Relaxed structures from a DFT study of CH2CC adsorbed on Ru(10-11)

They can include metastable forms and reference structures, such as a clean host or a free molecule. Learned potentials proposed many of the starting structures, and made any amorphous part.

A slab (C3H2Ru56), relaxed in rev-vdW-DF2 with the first 28 atoms held:
61
Lattice="9.7555 0 0 -4.8777 9.4871 0 0 0 22.5" pbc="T T F"
Ru 3.493 0 6
Ru 8.371 1.355 6
Ru 3.493 2.711 6
Ru -1.385 4.066 6
Ru 3.493 5.421 6
Ru -1.385 6.777 6
Ru 3.493 8.132 6
Ru 0.866 0 6.343
Ru 5.743 1.355 6.343
Ru 0.866 2.711 6.343
Ru 5.744 4.066 6.343
Ru 0.866 5.421 6.343
Ru 5.744 6.777 6.343
Ru 0.866 8.132 6.343
Ru 7.241 0 8.058
Ru 2.363 1.355 8.058
Ru 7.241 2.711 8.058
Ru 2.363 4.066 8.058
Ru -2.515 5.421 8.058
Ru 2.363 6.777 8.058
Ru -2.515 8.132 8.058
Ru 4.614 0 8.401
Ru -0.264 1.355 8.401
Ru 4.614 2.711 8.401
Ru -0.264 4.066 8.401
Ru 4.614 5.421 8.401
Ru -0.264 6.777 8.401
Ru 4.614 8.132 8.401
Ru 6.111 1.358 10.133
Ru 1.211 2.717 10.136
Ru 1.22 5.419 10.138
Ru 6.113 6.791 10.136
Ru 1.211 0.01 10.155
Ru 6.126 4.071 10.167
Ru 1.204 8.135 10.151
Ru 3.464 1.367 10.482
Ru 8.349 2.709 10.481
Ru 3.463 4.072 10.455
Ru -1.41 5.432 10.478
Ru 3.464 6.779 10.481
Ru -1.406 8.144 10.492
Ru 3.468 9.483 10.494
Ru 5.004 0.004 12.137
Ru 0.124 6.771 12.15
Ru 5.004 8.136 12.141
Ru 0.128 1.373 12.151
Ru 5.005 2.709 12.157
Ru 0.099 4.066 12.152
Ru 5.017 5.434 12.151
Ru 2.337 0.006 12.425
Ru 7.23 1.318 12.427
Ru -2.514 6.829 12.431
Ru 2.333 8.123 12.421
Ru 2.341 2.699 12.498
Ru 2.331 5.429 12.474
Ru 7.289 4.058 12.565
C 3.731 4.024 13.361
C 4.996 4.235 13.844
C 6.236 4.028 14.517
H 6.671 4.912 15.006
H 6.347 3.104 15.1

A slab (C3H2Ru56), relaxed in rev-vdW-DF2 with the first 28 atoms held:
61
Lattice="9.7555 0 0 -4.8777 9.4871 0 0 0 22.5" pbc="T T F"
Ru 3.493 0 6
Ru 8.371 1.355 6
Ru 3.493 2.711 6
Ru -1.385 4.066 6
Ru 3.493 5.421 6
Ru -1.385 6.777 6
Ru 3.493 8.132 6
Ru 0.866 0 6.343
Ru 5.743 1.355 6.343
Ru 0.866 2.711 6.343
Ru 5.744 4.066 6.343
Ru 0.866 5.421 6.343
Ru 5.744 6.777 6.343
Ru 0.866 8.132 6.343
Ru 7.241 0 8.058
Ru 2.363 1.355 8.058
Ru 7.241 2.711 8.058
Ru 2.363 4.066 8.058
Ru -2.515 5.421 8.058
Ru 2.363 6.777 8.058
Ru -2.515 8.132 8.058
Ru 4.614 0 8.401
Ru -0.264 1.355 8.401
Ru 4.614 2.711 8.401
Ru -0.264 4.066 8.401
Ru 4.614 5.421 8.401
Ru -0.264 6.777 8.401
Ru 4.614 8.132 8.401
Ru 6.086 1.365 10.095
Ru 6.099 4.058 10.139
Ru 1.229 5.43 10.128
Ru 1.223 0.011 10.159
Ru 1.231 2.718 10.161
Ru 6.09 6.779 10.156
Ru 1.218 8.146 10.15
Ru 8.348 0.009 10.505
Ru 3.472 1.353 10.473
Ru 8.346 2.697 10.482
Ru 3.471 4.07 10.483
Ru -1.408 5.412 10.489
Ru 3.47 6.786 10.483
Ru -1.414 8.132 10.482
Ru 5.029 0.02 12.137
Ru 5.029 2.703 12.127
Ru 5.003 5.415 12.149
Ru 0.127 6.788 12.135
Ru 5.018 8.111 12.135
Ru 0.143 4.081 12.205
Ru 0.178 1.326 12.251
Ru 2.417 2.729 12.441
Ru 2.329 5.431 12.423
Ru -2.54 6.784 12.425
Ru 2.33 8.113 12.423
Ru -2.479 9.462 12.436
Ru 7.2 1.311 12.544
Ru 7.228 4.148 12.488
C -1.148 2.943 13.343
C 8.656 1.689 13.943
C -0.026 0.948 14.487
H 4.679 9.399 14.782
H 0.752 1.476 15.05

A slab (C3H2Ru56), relaxed in rev-vdW-DF2 with the first 28 atoms held:
61
Lattice="9.7555 0 0 -4.8777 9.4871 0 0 0 22.5" pbc="T T F"
Ru 3.493 0 6
Ru 8.371 1.355 6
Ru 3.493 2.711 6
Ru -1.385 4.066 6
Ru 3.493 5.421 6
Ru -1.385 6.777 6
Ru 3.493 8.132 6
Ru 0.866 0 6.343
Ru 5.743 1.355 6.343
Ru 0.866 2.711 6.343
Ru 5.744 4.066 6.343
Ru 0.866 5.421 6.343
Ru 5.744 6.777 6.343
Ru 0.866 8.132 6.343
Ru 7.241 0 8.058
Ru 2.363 1.355 8.058
Ru 7.241 2.711 8.058
Ru 2.363 4.066 8.058
Ru -2.515 5.421 8.058
Ru 2.363 6.777 8.058
Ru -2.515 8.132 8.058
Ru 4.614 0 8.401
Ru -0.264 1.355 8.401
Ru 4.614 2.711 8.401
Ru -0.264 4.066 8.401
Ru 4.614 5.421 8.401
Ru -0.264 6.777 8.401
Ru 4.614 8.132 8.401
Ru 1.233 0.003 10.127
Ru 6.102 1.373 10.142
Ru 1.242 2.708 10.149
Ru 6.093 4.065 10.112
Ru 1.224 5.428 10.142
Ru 6.092 6.773 10.155
Ru 1.215 8.146 10.158
Ru 8.351 0.018 10.491
Ru 3.474 1.355 10.478
Ru -1.398 2.725 10.472
Ru 3.474 4.082 10.475
Ru -1.407 5.415 10.508
Ru 3.465 6.793 10.478
Ru -1.409 8.122 10.49
Ru 5.006 0.019 12.147
Ru 5.029 2.722 12.128
Ru 4.987 5.43 12.14
Ru 0.143 6.802 12.143
Ru 5.009 8.133 12.134
Ru 0.145 1.355 12.203
Ru 0.149 4.085 12.229
Ru 2.331 0.013 12.422
Ru 2.411 2.722 12.438
Ru 2.356 5.436 12.43
Ru -2.544 6.8 12.428
Ru 2.342 8.132 12.428
Ru 7.239 1.291 12.496
Ru 7.198 4.119 12.536
C -1.11 2.521 13.343
C -0.961 3.77 13.938
C -1.867 4.598 14.638
H -1.567 5.624 14.868
H 7.167 4.147 15.328

A slab (C3H2Ru56), relaxed in rev-vdW-DF2 with the first 28 atoms held:
61
Lattice="9.7555 0 0 -4.8777 9.4871 0 0 0 22.5" pbc="T T F"
Ru 3.493 0 6
Ru 8.371 1.355 6
Ru 3.493 2.711 6
Ru -1.385 4.066 6
Ru 3.493 5.421 6
Ru -1.385 6.777 6
Ru 3.493 8.132 6
Ru 0.866 0 6.343
Ru 5.743 1.355 6.343
Ru 0.866 2.711 6.343
Ru 5.744 4.066 6.343
Ru 0.866 5.421 6.343
Ru 5.744 6.777 6.343
Ru 0.866 8.132 6.343
Ru 7.241 0 8.058
Ru 2.363 1.355 8.058
Ru 7.241 2.711 8.058
Ru 2.363 4.066 8.058
Ru -2.515 5.421 8.058
Ru 2.363 6.777 8.058
Ru -2.515 8.132 8.058
Ru 4.614 0 8.401
Ru -0.264 1.355 8.401
Ru 4.614 2.711 8.401
Ru -0.264 4.066 8.401
Ru 4.614 5.421 8.401
Ru -0.264 6.777 8.401
Ru 4.614 8.132 8.401
Ru 6.12 4.079 10.127
Ru 1.233 8.137 10.132
Ru 1.228 0.004 10.169
Ru 6.102 1.362 10.16
Ru 1.237 2.72 10.156
Ru 1.219 5.423 10.151
Ru 6.096 6.785 10.151
Ru 8.356 0.001 10.472
Ru 3.462 1.364 10.469
Ru -1.392 2.719 10.474
Ru 3.498 4.071 10.476
Ru -1.407 5.445 10.48
Ru 3.47 6.771 10.481
Ru -1.396 8.145 10.493
Ru 0.096 1.375 12.136
Ru 0.104 4.077 12.143
Ru 4.996 5.429 12.14
Ru 0.133 6.78 12.144
Ru 4.974 8.122 12.144
Ru 5.031 0.026 12.202
Ru 5.05 2.698 12.203
Ru 7.28 1.358 12.431
Ru 7.218 4.082 12.43
Ru 2.33 5.42 12.423
Ru -2.547 6.758 12.42
Ru 2.336 8.131 12.429
Ru 2.317 2.799 12.514
Ru -2.544 9.42 12.513
C 3.92 1.403 13.309
C 2.734 1.423 14.016
C 1.986 0.429 14.684
H 0.964 0.651 14.993
H -2.361 9.17 15.286
